Relaxed structures from a DFT study of TaF5 adsorbed on Si(100)-(2×1), with one OH and one H on each dimer, and every OH on the same side of the row

They can include metastable forms and reference structures, such as a clean host or a free molecule. Learned potentials proposed many of the starting structures, and made any amorphous part.

A slab (F5H24O4Si56Ta), relaxed in r2SCAN+rVV10 with the first 32 atoms held:
90
Lattice="10.8715 0 0 0 10.8715 0 0 0 32" pbc="T T F"
H 0.806 0.806 5.006
H 6.239 0.804 5
H 1.912 1.912 5.006
H 7.35 1.914 5
H 3.524 3.524 5.006
H 8.957 3.522 5
H 4.63 4.63 5.006
H 10.068 4.632 5
H 0.804 6.239 5
H 6.242 6.242 5.006
H 7.348 7.348 5.006
H 1.914 7.35 5
H 3.522 8.957 5
H 8.959 8.959 5.006
H 4.632 10.068 5
H 10.066 10.066 5.006
Si 0 0 5.928
Si 5.436 0 5.928
Si 2.718 2.718 5.928
Si 8.154 2.718 5.928
Si 0 5.436 5.928
Si 5.436 5.436 5.928
Si 2.718 8.154 5.928
Si 8.154 8.154 5.928
Si 4.077 1.359 7.287
Si 9.513 1.359 7.287
Si 1.359 4.077 7.287
Si 6.795 4.077 7.287
Si 4.077 6.795 7.287
Si 9.513 6.795 7.287
Si 1.359 9.513 7.287
Si 6.795 9.513 7.287
Si 8.131 0.02 8.646
Si 5.453 2.685 8.641
Si 10.851 2.743 8.647
Si 8.189 5.418 8.64
Si 2.693 5.457 8.643
Si 0.011 8.128 8.645
Si 5.413 8.18 8.643
Si 2.74 10.864 8.645
Si 1.365 1.374 9.934
Si 4.06 4.055 9.914
Si 6.817 6.809 9.909
Si 9.497 9.502 9.932
Si 6.79 1.351 10.082
Si 9.525 4.088 10.085
Si 1.346 6.787 10.078
Si 4.08 9.528 10.075
Si 5.487 5.386 11.168
Si 0.026 10.84 11.217
Si 2.7 2.74 11.293
Si 8.138 8.157 11.286
Si 2.705 8.165 11.441
Si 5.434 -0.001 11.501
Si 8.164 2.714 11.454
Si 0.005 5.439 11.515
Si 4.18 6.706 12.562
Si 9.594 1.267 12.653
Si 4.001 1.43 12.745
Si 6.746 4.135 12.713
Si 1.296 9.572 12.738
Si 1.401 4.016 12.832
Si 9.448 6.876 12.757
Si 6.842 9.451 12.804
Si 4.959 3.218 13.942
Si 3.305 4.968 13.863
Si 7.659 5.923 13.944
Si 5.894 7.571 13.905
Si 2.216 0.493 13.956
Si 0.452 2.152 13.972
Si 10.362 8.678 13.96
Si 8.671 10.408 13.957
H 2.579 0.116 15.354
H 5.309 2.906 15.358
H 7.978 5.555 15.355
O 3.135 5.709 15.426
O 5.116 7.692 15.4
H 10.715 8.35 15.368
O 8.26 0.049 15.478
O 10.661 2.348 15.477
F 0.447 5.625 15.483
H 3.807 6.422 15.559
H 8.845 0.723 15.847
H 0.38 2.755 16.129
H 5.599 8.044 16.155
F 1.781 3.758 16.729
F 1.763 7.521 16.871
Ta 1.625 5.655 16.973
F 3.105 5.601 18.122
F 0.303 5.573 18.263

A slab (F5H24O4Si56Ta), relaxed in r2SCAN+rVV10 with the first 32 atoms held:
90
Lattice="10.8715 0 0 0 10.8715 0 0 0 32" pbc="T T F"
H 0.806 0.806 5.006
H 6.239 0.804 5
H 1.912 1.912 5.006
H 7.35 1.914 5
H 3.524 3.524 5.006
H 8.957 3.522 5
H 4.63 4.63 5.006
H 10.068 4.632 5
H 0.804 6.239 5
H 6.242 6.242 5.006
H 7.348 7.348 5.006
H 1.914 7.35 5
H 3.522 8.957 5
H 8.959 8.959 5.006
H 4.632 10.068 5
H 10.066 10.066 5.006
Si 0 0 5.928
Si 5.436 0 5.928
Si 2.718 2.718 5.928
Si 8.154 2.718 5.928
Si 0 5.436 5.928
Si 5.436 5.436 5.928
Si 2.718 8.154 5.928
Si 8.154 8.154 5.928
Si 4.077 1.359 7.287
Si 9.513 1.359 7.287
Si 1.359 4.077 7.287
Si 6.795 4.077 7.287
Si 4.077 6.795 7.287
Si 9.513 6.795 7.287
Si 1.359 9.513 7.287
Si 6.795 9.513 7.287
Si 8.129 0.021 8.647
Si 5.453 2.685 8.642
Si 10.853 2.742 8.645
Si 8.188 5.417 8.64
Si 2.692 5.458 8.645
Si 0.01 8.129 8.645
Si 5.414 8.18 8.642
Si 2.742 10.861 8.645
Si 1.365 1.371 9.932
Si 4.061 4.056 9.915
Si 6.813 6.808 9.909
Si 9.498 9.503 9.931
Si 6.787 1.351 10.085
Si 9.526 4.083 10.081
Si 1.347 6.792 10.078
Si 4.083 9.526 10.077
Si 5.483 5.391 11.173
Si 0.026 10.841 11.219
Si 2.707 2.729 11.288
Si 8.136 8.159 11.282
Si 2.706 8.169 11.447
Si 8.168 2.708 11.453
Si 0.005 5.439 11.505
Si 5.433 10.869 11.508
Si 4.176 6.709 12.578
Si 9.599 1.265 12.66
Si 6.75 4.134 12.703
Si 9.444 6.872 12.748
Si 1.3 9.583 12.743
Si 3.996 1.425 12.757
Si 1.409 4.016 12.812
Si 6.847 9.448 12.805
Si 4.976 3.21 13.934
Si 3.316 4.949 13.858
Si 7.654 5.922 13.942
Si 5.89 7.577 13.915
Si 2.2 0.509 13.98
Si 0.443 2.186 13.979
Si 10.373 8.665 13.957
Si 8.676 10.401 13.965
H 5.351 2.906 15.343
H 7.987 5.547 15.349
H 2.569 0.113 15.369
O 10.614 2.473 15.448
O 3.117 5.635 15.446
O 5.106 7.726 15.401
H 10.749 8.294 15.354
O 8.254 0.029 15.486
H 3.672 6.438 15.569
H 8.803 0.729 15.858
H 0.065 3.226 15.964
F 2.66 3.157 16.182
H 5.596 8.068 16.156
F 0.738 4.793 16.658
Ta 2.536 4.683 17.312
F 4.378 4.58 17.648
F 2.477 6.475 17.844
F 2.041 3.858 18.888

A slab (F5H24O4Si56Ta), relaxed in r2SCAN+rVV10 with the first 32 atoms held:
90
Lattice="10.8715 0 0 0 10.8715 0 0 0 32" pbc="T T F"
H 0.806 0.806 5.006
H 6.239 0.804 5
H 1.912 1.912 5.006
H 7.35 1.914 5
H 3.524 3.524 5.006
H 8.957 3.522 5
H 4.63 4.63 5.006
H 10.068 4.632 5
H 0.804 6.239 5
H 6.242 6.242 5.006
H 7.348 7.348 5.006
H 1.914 7.35 5
H 3.522 8.957 5
H 8.959 8.959 5.006
H 4.632 10.068 5
H 10.066 10.066 5.006
Si 0 0 5.928
Si 5.436 0 5.928
Si 2.718 2.718 5.928
Si 8.154 2.718 5.928
Si 0 5.436 5.928
Si 5.436 5.436 5.928
Si 2.718 8.154 5.928
Si 8.154 8.154 5.928
Si 4.077 1.359 7.287
Si 9.513 1.359 7.287
Si 1.359 4.077 7.287
Si 6.795 4.077 7.287
Si 4.077 6.795 7.287
Si 9.513 6.795 7.287
Si 1.359 9.513 7.287
Si 6.795 9.513 7.287
Si 8.129 0.021 8.647
Si 5.453 2.685 8.642
Si 10.853 2.742 8.645
Si 8.188 5.417 8.641
Si 2.692 5.458 8.645
Si 0.011 8.129 8.644
Si 5.413 8.181 8.642
Si 2.742 10.862 8.645
Si 1.365 1.371 9.932
Si 4.061 4.056 9.915
Si 6.813 6.809 9.909
Si 9.498 9.503 9.93
Si 6.787 1.351 10.084
Si 9.526 4.083 10.082
Si 1.347 6.792 10.078
Si 4.082 9.527 10.077
Si 5.483 5.391 11.174
Si 0.026 10.841 11.218
Si 2.706 2.73 11.289
Si 8.137 8.16 11.282
Si 2.706 8.17 11.447
Si 8.168 2.709 11.453
Si 0.005 5.439 11.505
Si 5.433 10.869 11.507
Si 4.176 6.71 12.578
Si 9.599 1.264 12.659
Si 6.751 4.135 12.703
Si 9.444 6.873 12.748
Si 1.3 9.584 12.743
Si 3.995 1.425 12.757
Si 1.409 4.017 12.813
Si 6.847 9.448 12.804
Si 4.977 3.21 13.935
Si 3.317 4.949 13.86
Si 7.653 5.923 13.943
Si 5.889 7.579 13.916
Si 2.199 0.51 13.98
Si 0.441 2.186 13.978
Si 10.372 8.666 13.958
Si 8.675 10.402 13.965
H 5.353 2.905 15.343
H 7.988 5.546 15.349
H 2.566 0.115 15.371
O 10.608 2.471 15.446
O 3.12 5.636 15.447
O 5.106 7.732 15.4
H 10.748 8.296 15.355
O 8.252 0.031 15.485
H 3.672 6.44 15.57
H 8.8 0.733 15.857
H 0.056 3.227 15.961
F 2.654 3.164 16.191
H 5.59 8.086 16.152
F 0.727 4.801 16.643
Ta 2.52 4.694 17.313
F 4.357 4.593 17.671
F 2.455 6.489 17.832
F 2.009 3.878 18.889
